Relaxed structures from a DFT study of these cases:
- a single Mo adatom on Al(111)
- a 2-atom Mo cluster on Al(111)
- a 3-atom Mo cluster on Al(111)
- a 4-atom Mo cluster on Al(111)
- a 5-atom Mo cluster on Al(111)
- a 6-atom Mo cluster on Al(111)

They can include metastable forms and reference structures, such as a clean host or a free molecule. Learned potentials proposed many of the starting structures, and made any amorphous part.

A slab (Al64Mo6), relaxed in r2SCAN+rVV10 with the first 32 atoms held:
70
Lattice="11.284 0 0 5.642 9.7722 0 0 0 25.4" pbc="T T F"
Al 1.41 0.814 2
Al 4.232 0.814 2
Al 7.052 0.814 2
Al 9.874 0.814 2
Al 2.821 3.257 2
Al 5.642 3.257 2
Al 8.463 3.257 2
Al 11.284 3.257 2
Al 4.232 5.7 2
Al 7.052 5.7 2
Al 9.874 5.7 2
Al 12.694 5.7 2
Al 5.642 8.143 2
Al 8.463 8.143 2
Al 11.284 8.143 2
Al 14.105 8.143 2
Al 2.821 1.629 4.303
Al 5.642 1.629 4.303
Al 8.463 1.629 4.303
Al 11.284 1.629 4.303
Al 4.232 4.072 4.303
Al 7.052 4.072 4.303
Al 9.874 4.072 4.303
Al 12.694 4.072 4.303
Al 5.642 6.515 4.303
Al 8.463 6.515 4.303
Al 11.284 6.515 4.303
Al 14.105 6.515 4.303
Al 7.052 8.958 4.303
Al 9.874 8.958 4.303
Al 12.694 8.958 4.303
Al 15.516 8.958 4.303
Al 12.713 2.532 6.52
Al 7.11 7.279 6.539
Al 5.649 9.721 6.465
Al 14.016 9.752 6.497
Al 2.858 0.03 6.605
Al 4.258 2.446 6.648
Al 8.506 4.848 6.592
Al 5.654 4.914 6.628
Al 11.297 4.899 6.624
Al 14.132 4.958 6.622
Al 9.892 7.325 6.581
Al 12.674 7.335 6.622
Al 15.491 7.348 6.65
Al 11.234 9.771 6.601
Al 9.881 2.448 6.673
Al 7.075 2.47 6.686
Al 9.793 0.451 8.611
Al 1.214 0.937 8.63
Al 5.922 8.088 8.773
Al 6.672 0.852 8.937
Al 2.966 3.439 8.898
Al 7.18 5.57 8.928
Al 9.891 5.633 8.913
Al 12.702 5.78 8.929
Al 8.549 8.027 8.885
Al 11.162 8.136 8.935
Al 5.662 3.359 8.971
Al 11.467 3.449 9.083
Al 4.278 5.903 9.126
Al 13.799 8.183 9.084
Al 8.573 2.971 9.403
Al 3.94 0.836 9.566
Mo 10.669 1.555 10.707
Mo 8.447 0.463 10.81
Mo 1.882 2.028 10.832
Mo 15.782 8.455 10.838
Mo 7.226 9.414 10.813
Mo 11.145 0.038 12.481

A slab (Al64Mo6), relaxed in r2SCAN+rVV10 with the first 32 atoms held:
70
Lattice="11.284 0 0 5.642 9.7722 0 0 0 25.4" pbc="T T F"
Al 1.41 0.814 2
Al 4.232 0.814 2
Al 7.052 0.814 2
Al 9.874 0.814 2
Al 2.821 3.257 2
Al 5.642 3.257 2
Al 8.463 3.257 2
Al 11.284 3.257 2
Al 4.232 5.7 2
Al 7.052 5.7 2
Al 9.874 5.7 2
Al 12.694 5.7 2
Al 5.642 8.143 2
Al 8.463 8.143 2
Al 11.284 8.143 2
Al 14.105 8.143 2
Al 2.821 1.629 4.303
Al 5.642 1.629 4.303
Al 8.463 1.629 4.303
Al 11.284 1.629 4.303
Al 4.232 4.072 4.303
Al 7.052 4.072 4.303
Al 9.874 4.072 4.303
Al 12.694 4.072 4.303
Al 5.642 6.515 4.303
Al 8.463 6.515 4.303
Al 11.284 6.515 4.303
Al 14.105 6.515 4.303
Al 7.052 8.958 4.303
Al 9.874 8.958 4.303
Al 12.694 8.958 4.303
Al 15.516 8.958 4.303
Al 8.485 0.013 6.52
Al 9.85 2.566 6.522
Al 12.691 7.345 6.538
Al 5.699 9.722 6.518
Al 5.676 0.021 6.61
Al 7.078 2.393 6.62
Al 4.229 2.459 6.601
Al 2.802 4.829 6.606
Al 5.633 4.842 6.562
Al 8.434 4.911 6.577
Al 11.299 4.933 6.568
Al 4.244 7.282 6.55
Al 7.045 7.292 6.606
Al 9.851 7.316 6.598
Al 8.487 9.745 6.582
Al 12.65 2.423 6.688
Al 10.059 0.966 8.572
Mo 8.452 3.306 8.728
Al 14.093 8.171 8.742
Mo 1.464 0.659 8.753
Mo 11.219 3.446 8.831
Al 12.605 5.784 8.843
Al 4.198 0.795 8.899
Al 5.718 3.156 8.914
Al 4.159 5.499 8.936
Al 6.999 5.605 8.93
Al 9.756 5.709 8.948
Al 5.583 8.022 8.868
Al 11.28 8.224 8.898
Al 8.432 8.095 9.04
Al 2.652 3.093 9.089
Al 7.346 0.833 9.236
Mo 11.713 1.953 10.735
Mo 15.361 9.387 10.66
Mo 9.277 2.02 10.825
Al 13.999 6.857 11.034
Al 6.7 9.095 11.045
Al 12.519 4.485 11.136

A slab (Al64Mo6, net moment 0.7 μB), relaxed in RPBE with the first 32 atoms held:
70
Lattice="11.4993 0 0 5.7497 9.9587 0 0 0 25.8846" pbc="T T F"
Al 1.437 0.83 2.038
Al 4.313 0.83 2.038
Al 7.187 0.83 2.038
Al 10.062 0.83 2.038
Al 2.875 3.319 2.038
Al 5.75 3.319 2.038
Al 8.624 3.319 2.038
Al 11.499 3.319 2.038
Al 4.313 5.809 2.038
Al 7.187 5.809 2.038
Al 10.062 5.809 2.038
Al 12.936 5.809 2.038
Al 5.75 8.298 2.038
Al 8.625 8.298 2.038
Al 11.499 8.298 2.038
Al 14.374 8.298 2.038
Al 2.875 1.66 4.385
Al 5.75 1.66 4.385
Al 8.625 1.66 4.385
Al 11.499 1.66 4.385
Al 4.313 4.15 4.385
Al 7.187 4.15 4.385
Al 10.062 4.15 4.385
Al 12.936 4.15 4.385
Al 5.75 6.639 4.385
Al 8.625 6.639 4.385
Al 11.499 6.639 4.385
Al 14.374 6.639 4.385
Al 7.187 9.129 4.385
Al 10.062 9.129 4.385
Al 12.936 9.129 4.385
Al 15.812 9.129 4.385
Al 7.194 2.419 6.646
Al 10.128 2.458 6.629
Al 8.632 5.022 6.587
Al 2.882 0.01 6.722
Al 5.765 0.017 6.742
Al 4.283 2.472 6.707
Al 5.691 4.978 6.656
Al 11.533 4.958 6.733
Al 7.177 7.505 6.705
Al 10.068 7.547 6.677
Al 15.781 7.481 6.74
Al 5.763 9.939 6.712
Al 14.328 9.957 6.74
Al 1.459 2.483 6.751
Al 14.336 4.962 6.785
Al 12.915 7.457 6.768
Al 8.693 3.374 8.736
Al 9.969 5.955 8.839
Al 5.8 3.213 8.89
Al 7.063 5.747 8.87
Al 10.076 0.753 8.99
Al 1.505 0.812 9.066
Al 4.383 0.824 9.122
Al 4.123 5.913 9.101
Al 11.56 3.168 9.17
Al 2.95 3.33 9.22
Al 5.727 8.296 9.156
Al 8.608 8.355 9.218
Al 11.502 8.38 9.154
Al 14.262 8.372 9.154
Al 12.74 5.74 9.359
Al 7.31 1.071 9.917
Mo 9.532 2.457 10.987
Mo 7.415 3.932 10.959
Mo 10.371 4.644 11.049
Mo 8.406 6.254 11.019
Mo 4.897 4.329 11.083
Mo 5.854 6.416 11.18

A slab (Al64Mo6), relaxed in PBEsol with the first 32 atoms held:
70
Lattice="11.3542 0 0 5.6771 9.833 0 0 0 25.558" pbc="T T F"
Al 1.419 0.819 2.012
Al 4.258 0.819 2.012
Al 7.096 0.819 2.012
Al 9.935 0.819 2.012
Al 2.838 3.277 2.012
Al 5.677 3.277 2.012
Al 8.516 3.277 2.012
Al 11.354 3.277 2.012
Al 4.258 5.735 2.012
Al 7.096 5.735 2.012
Al 9.935 5.735 2.012
Al 12.773 5.735 2.012
Al 5.677 8.194 2.012
Al 8.516 8.194 2.012
Al 11.354 8.194 2.012
Al 14.193 8.194 2.012
Al 2.838 1.639 4.33
Al 5.677 1.639 4.33
Al 8.516 1.639 4.33
Al 11.354 1.639 4.33
Al 4.258 4.097 4.33
Al 7.096 4.097 4.33
Al 9.935 4.097 4.33
Al 12.773 4.097 4.33
Al 5.677 6.556 4.33
Al 8.516 6.556 4.33
Al 11.354 6.556 4.33
Al 14.193 6.556 4.33
Al 7.096 9.014 4.33
Al 9.935 9.014 4.33
Al 12.773 9.014 4.33
Al 15.613 9.014 4.33
Al 9.996 2.424 6.548
Al 8.523 4.959 6.502
Al 4.225 2.438 6.627
Al 7.109 2.388 6.561
Al 5.616 4.913 6.565
Al 11.386 4.894 6.65
Al 7.087 7.413 6.621
Al 9.943 7.456 6.595
Al 5.691 9.813 6.64
Al 2.847 0.01 6.652
Al 5.693 0.018 6.675
Al 1.44 2.45 6.675
Al 14.151 4.902 6.704
Al 12.751 7.362 6.707
Al 15.584 7.389 6.663
Al 14.15 9.826 6.667
Al 8.595 3.349 8.631
Al 6.975 5.671 8.746
Al 9.849 5.888 8.723
Al 5.735 3.173 8.766
Al 9.952 0.748 8.887
Al 1.482 0.806 8.975
Al 4.329 0.824 9.038
Al 4.08 5.837 8.984
Al 11.416 3.137 9.058
Al 2.911 3.293 9.113
Al 5.665 8.192 9.063
Al 8.507 8.254 9.114
Al 11.361 8.282 9.069
Al 14.094 8.269 9.07
Al 12.58 5.674 9.284
Al 7.221 1.072 9.818
Mo 9.416 2.428 10.844
Mo 7.316 3.865 10.823
Mo 4.835 4.259 10.925
Mo 10.231 4.596 10.901
Mo 8.291 6.156 10.87
Mo 5.789 6.32 11.033

A slab (Al64Mo6), relaxed in RPBE with the first 32 atoms held:
70
Lattice="11.4993 0 0 5.7497 9.9587 0 0 0 25.8846" pbc="T T F"
Al 1.437 0.83 2.038
Al 4.313 0.83 2.038
Al 7.187 0.83 2.038
Al 10.062 0.83 2.038
Al 2.875 3.319 2.038
Al 5.75 3.319 2.038
Al 8.624 3.319 2.038
Al 11.499 3.319 2.038
Al 4.313 5.809 2.038
Al 7.187 5.809 2.038
Al 10.062 5.809 2.038
Al 12.936 5.809 2.038
Al 5.75 8.298 2.038
Al 8.625 8.298 2.038
Al 11.499 8.298 2.038
Al 14.374 8.298 2.038
Al 2.875 1.66 4.385
Al 5.75 1.66 4.385
Al 8.625 1.66 4.385
Al 11.499 1.66 4.385
Al 4.313 4.15 4.385
Al 7.187 4.15 4.385
Al 10.062 4.15 4.385
Al 12.936 4.15 4.385
Al 5.75 6.639 4.385
Al 8.625 6.639 4.385
Al 11.499 6.639 4.385
Al 14.374 6.639 4.385
Al 7.187 9.129 4.385
Al 10.062 9.129 4.385
Al 12.936 9.129 4.385
Al 15.812 9.129 4.385
Al 12.954 2.593 6.629
Al 5.76 9.889 6.569
Al 14.277 9.933 6.601
Al 2.921 0.034 6.73
Al 5.706 0.012 6.721
Al 8.673 4.933 6.686
Al 5.765 5.008 6.725
Al 11.51 4.99 6.729
Al 14.405 5.054 6.741
Al 7.254 7.417 6.651
Al 10.079 7.476 6.685
Al 12.922 7.479 6.731
Al 4.338 2.494 6.762
Al 7.215 2.505 6.813
Al 10.071 2.487 6.802
Al 15.783 7.483 6.776
Al 9.97 0.392 8.745
Al 1.203 0.977 8.756
Al 6.054 8.222 8.926
Al 7.332 5.656 9.045
Al 10.07 5.735 9.039
Al 3.037 3.506 9.069
Al 5.764 3.454 9.104
Al 12.946 5.893 9.056
Al 8.709 8.163 9.073
Al 11.342 8.292 9.058
Al 6.723 0.884 9.155
Al 11.688 3.555 9.288
Al 4.33 6.054 9.327
Al 13.974 8.35 9.323
Al 8.736 2.985 9.562
Al 3.981 0.823 9.823
Mo 10.859 1.574 10.84
Mo 8.612 0.493 10.978
Mo 1.887 2.067 10.993
Mo 16.067 8.639 10.983
Mo 7.33 9.619 10.965
Mo 11.326 0.051 12.647

A slab (Al64Mo6), relaxed in PBEsol with the first 32 atoms held:
70
Lattice="11.3542 0 0 5.6771 9.833 0 0 0 25.558" pbc="T T F"
Al 1.419 0.819 2.012
Al 4.258 0.819 2.012
Al 7.096 0.819 2.012
Al 9.935 0.819 2.012
Al 2.838 3.277 2.012
Al 5.677 3.277 2.012
Al 8.516 3.277 2.012
Al 11.354 3.277 2.012
Al 4.258 5.735 2.012
Al 7.096 5.735 2.012
Al 9.935 5.735 2.012
Al 12.773 5.735 2.012
Al 5.677 8.194 2.012
Al 8.516 8.194 2.012
Al 11.354 8.194 2.012
Al 14.193 8.194 2.012
Al 2.838 1.639 4.33
Al 5.677 1.639 4.33
Al 8.516 1.639 4.33
Al 11.354 1.639 4.33
Al 4.258 4.097 4.33
Al 7.096 4.097 4.33
Al 9.935 4.097 4.33
Al 12.773 4.097 4.33
Al 5.677 6.556 4.33
Al 8.516 6.556 4.33
Al 11.354 6.556 4.33
Al 14.193 6.556 4.33
Al 7.096 9.014 4.33
Al 9.935 9.014 4.33
Al 12.773 9.014 4.33
Al 15.613 9.014 4.33
Al 12.796 2.563 6.544
Al 5.686 9.77 6.48
Al 14.092 9.811 6.52
Al 2.881 0.031 6.642
Al 5.629 0.006 6.645
Al 8.561 4.873 6.62
Al 7.164 7.317 6.563
Al 9.957 7.376 6.613
Al 4.284 2.463 6.692
Al 7.121 2.482 6.732
Al 9.945 2.463 6.715
Al 5.688 4.946 6.663
Al 11.366 4.93 6.655
Al 14.223 4.991 6.664
Al 12.756 7.384 6.658
Al 15.581 7.39 6.694
Al 9.847 0.408 8.627
Al 1.195 0.966 8.637
Al 5.982 8.13 8.79
Al 9.948 5.663 8.95
Al 8.605 8.062 8.944
Al 6.676 0.87 9.023
Al 5.694 3.397 9.022
Al 2.997 3.473 8.966
Al 7.234 5.593 8.968
Al 12.782 5.821 8.967
Al 11.211 8.194 8.98
Al 11.542 3.5 9.157
Al 4.292 5.979 9.237
Al 13.827 8.244 9.184
Al 8.634 2.959 9.465
Al 3.938 0.831 9.669
Mo 10.735 1.555 10.699
Mo 8.517 0.484 10.834
Mo 1.861 2.038 10.85
Mo 15.883 8.53 10.819
Mo 7.248 9.486 10.808
Mo 11.22 0.039 12.466
